Relaxed surfaces of SrPdGa3 (Cmcm)

Miller indices refer to the conventional cell with roughly a = 6.4 Å, b = 10.3 Å, c = 5.9 Å. A slab's termination, or an adsorbate's site, needn't be the most stable one. Unless it was free, the lattice is the bulk crystal's, which may come from another functional.

A (110) slab (18 Ga, 6 Pd and 6 Sr atoms), relaxed in PBEsol:
30
Lattice="5.9491 0 0 0 6.0908 0 0 0 29.9438" pbc="T T F"
Ga 1.487 3.116 7.79
Ga 3.031 1.094 8.067
Ga 5.893 1.094 8.067
Sr 4.462 4.115 8.175
Pd 1.487 5.332 8.901
Pd 4.462 0.844 10.154
Sr 1.487 2.069 10.938
Ga 0.05 5.121 11.008
Ga 2.925 5.121 11.008
Ga 4.462 3.016 11.331
Ga 1.487 5.804 13.133
Ga 2.99 3.67 13.455
Ga 5.933 3.67 13.455
Sr 4.462 0.67 13.69
Pd 1.487 1.858 14.422
Pd 4.462 3.638 15.522
Sr 1.487 4.827 16.254
Ga 0.016 1.826 16.488
Ga 2.959 1.826 16.488
Ga 4.462 5.783 16.811
Ga 1.487 2.481 18.613
Ga 3.024 0.376 18.936
Ga 5.899 0.376 18.936
Sr 4.462 3.428 19.006
Pd 1.487 4.653 19.789
Pd 4.462 0.164 21.043
Sr 1.487 1.382 21.769
Ga 0.056 4.402 21.877
Ga 2.918 4.402 21.877
Ga 4.462 2.38 22.154

A (110) slab (18 Ga, 6 Pd and 6 Sr atoms), relaxed in PBEsol:
30
Lattice="5.9491 0 0 0 6.0908 0 0 0 30.643" pbc="T T F"
Pd 4.462 4.121 8.194
Sr 1.487 5.379 8.409
Ga 0.165 2.356 8.658
Ga 2.81 2.356 8.658
Ga 4.462 0.392 8.831
Ga 1.487 3.157 10.821
Ga 2.986 0.996 11.065
Ga 5.937 0.996 11.065
Sr 4.462 4.064 11.271
Pd 1.487 5.292 12.068
Pd 4.462 0.866 13.132
Sr 1.487 2.083 13.9
Ga 0.004 5.149 14.126
Ga 2.97 5.149 14.126
Ga 4.462 2.997 14.429
Ga 1.487 5.842 16.214
Ga 2.979 3.69 16.517
Ga 5.945 3.69 16.517
Sr 4.462 0.665 16.743
Pd 1.487 1.882 17.511
Pd 4.462 3.547 18.575
Sr 1.487 4.774 19.372
Ga 0.012 1.752 19.578
Ga 2.963 1.752 19.578
Ga 4.462 5.682 19.822
Ga 1.487 2.357 21.812
Ga 3.139 0.393 21.985
Ga 5.785 0.393 21.985
Sr 4.462 3.46 22.234
Pd 1.487 4.718 22.449

A (011) slab (24 Ga, 8 Pd and 8 Sr atoms), relaxed in PBEsol:
40
Lattice="6.381 0 0 0 11.9609 0 0 0 24.7123" pbc="T T F"
Ga 0 0.91 8.057
Pd 0 7.598 8.087
Sr 3.191 0.214 8.351
Sr 3.191 5.935 8.436
Ga 1.905 9.105 8.412
Ga 4.476 9.105 8.412
Ga 1.38 3.012 8.601
Ga 5.001 3.012 8.601
Ga 0 5.207 8.642
Pd 0 10.624 9.026
Pd 3.191 2.829 10.329
Ga 3.191 8.298 10.651
Ga 1.369 4.498 10.99
Ga 5.012 4.498 10.99
Sr 0 7.566 10.991
Ga 1.7 10.442 10.974
Ga 4.681 10.442 10.974
Sr 0 1.335 11.24
Ga 3.191 0.608 11.5
Pd 3.191 6.09 11.787
Pd 0 10.372 12.926
Ga 0 3.893 13.212
Sr 3.191 3.166 13.472
Ga 1.822 0.003 13.722
Ga 4.559 0.003 13.722
Ga 1.49 6.02 13.738
Ga 4.891 6.02 13.738
Sr 3.191 8.896 13.721
Ga 0 8.164 14.062
Pd 0 1.672 14.383
Pd 3.191 5.837 15.686
Ga 1.81 1.489 16.111
Ga 4.571 1.489 16.111
Ga 3.191 11.255 16.071
Ga 1.286 7.356 16.3
Ga 5.095 7.356 16.3
Sr 0 10.527 16.276
Sr 0 4.287 16.361
Pd 3.191 8.864 16.626
Ga 3.191 3.591 16.655

A (101) slab (30 Ga, 10 Pd and 10 Sr atoms), relaxed in PBEsol:
50
Lattice="8.7241 0 0 0 10.3765 0 0 0 24.3732" pbc="T T F"
Ga 1.288 0.167 7.736
Ga 3.346 1.698 7.66
Ga 7.708 3.491 7.66
Ga 5.65 5.021 7.736
Sr 3.303 7.61 7.825
Sr 7.665 7.954 7.825
Ga 5.376 0.07 7.868
Ga 1.014 5.118 7.868
Pd 7.708 1.03 7.987
Pd 3.346 4.158 7.987
Ga 3.326 0.009 9.854
Ga 7.688 5.179 9.854
Ga 0.998 6.801 9.943
Ga 5.36 8.764 9.943
Sr 1.004 2.499 10.023
Sr 5.366 2.69 10.023
Pd 5.399 6.268 9.956
Pd 1.037 9.296 9.956
Ga 3.089 5.211 10.202
Ga 7.451 10.354 10.202
Ga 0.987 5.204 12.117
Ga 5.349 10.361 12.117
Pd 3.043 1.028 12.187
Ga 7.405 1.661 12.187
Ga 3.043 3.527 12.187
Pd 7.405 4.16 12.187
Sr 7.405 7.63 12.187
Sr 3.043 7.935 12.187
Ga 5.098 5.204 12.257
Ga 0.736 10.361 12.257
Ga 2.996 5.211 14.172
Ga 7.358 10.354 14.172
Sr 5.081 2.499 14.35
Sr 0.719 2.69 14.35
Pd 0.686 6.268 14.417
Ga 5.088 6.801 14.43
Ga 0.726 8.764 14.43
Pd 5.048 9.296 14.417
Ga 2.759 0.009 14.52
Ga 7.121 5.179 14.52
Pd 7.101 1.03 16.386
Pd 2.739 4.158 16.386
Ga 0.709 0.07 16.505
Ga 5.071 5.118 16.505
Sr 2.782 7.61 16.548
Sr 7.144 7.954 16.548
Ga 4.797 0.167 16.637
Ga 0.435 5.021 16.637
Ga 2.739 1.698 16.713
Ga 7.101 3.491 16.713

A (111) slab (18 Ga, 6 Pd and 6 Sr atoms), relaxed in PBEsol:
30
Lattice="6.0908 0 0 2.7482 8.0583 0 0 0 27.3171" pbc="T T F"
Sr 4.78 7.798 7.835
Ga 4.971 1.108 8.612
Ga 3.577 4.907 8.869
Ga 2.858 2.505 9.115
Pd 8.024 6.785 9.164
Ga 5.944 5.614 9.804
Pd 0.851 1.421 10.172
Ga 5.149 3.223 10.462
Ga 3.759 7.02 10.847
Sr 3.999 0.216 11.637
Sr 2.062 4.142 11.742
Ga 5.182 5.409 12.474
Ga 0.934 1.163 12.717
Pd 5.228 2.934 13.041
Ga 3.015 6.733 13.347
Ga 3.075 2.051 13.97
Pd 6.954 5.85 14.276
Ga 5.157 7.621 14.6
Ga 6.999 3.375 14.843
Sr 4.029 4.642 15.575
Sr 5.435 0.51 15.68
Ga 2.332 1.764 16.47
Ga 7.033 5.561 16.855
Pd 5.24 7.363 17.145
Ga 6.237 3.17 17.513
Pd 4.157 1.999 18.153
Ga 3.233 6.279 18.202
Ga 2.513 3.877 18.448
Ga 7.21 7.676 18.705
Sr 1.311 0.986 19.482

A (131) slab (24 Ga, 8 Pd and 8 Sr atoms), relaxed in PBEsol:
40
Lattice="8.5141 0 0 1.7657 8.5435 0 0 0 25.045" pbc="T T F"
Ga 2.818 4.813 7.681
Ga 7.763 1.458 7.877
Ga 8.85 5.473 7.95
Sr 5.623 6.414 8.327
Sr 4.509 2.086 8.519
Pd 1.507 0.673 8.596
Pd 8.66 7.857 8.677
Ga 7.247 3.734 8.947
Ga 1.34 3.136 9.025
Ga 2.438 6.967 9.18
Ga 3.442 4.739 10.364
Ga 7.107 8.148 10.544
Ga 2.787 0.135 10.626
Pd 5.776 3.946 10.951
Sr 8.077 1.127 11.109
Pd 2.48 2.594 11.288
Sr 8.779 5.417 11.294
Ga 5.613 6.338 11.811
Ga 2.998 6.908 11.814
Ga 4.814 1.814 11.924
Ga 7.657 8.037 13.121
Ga 0.959 2.943 13.231
Ga 6.858 3.512 13.234
Sr 3.692 4.433 13.751
Pd 9.99 7.256 13.757
Sr 2.628 0.179 13.936
Pd 6.695 5.904 14.094
Ga 7.918 1.172 14.419
Ga 5.364 1.703 14.501
Ga 9.029 5.112 14.681
Ga 1.518 2.884 15.865
Ga 2.616 6.715 16.02
Ga 5.224 6.117 16.098
Pd 0.684 0.634 16.449
Pd 3.811 1.993 16.368
Sr 7.961 7.765 16.526
Sr 6.848 3.436 16.718
Ga 3.62 4.377 17.095
Ga 4.707 8.392 17.168
Ga 1.138 5.038 17.364
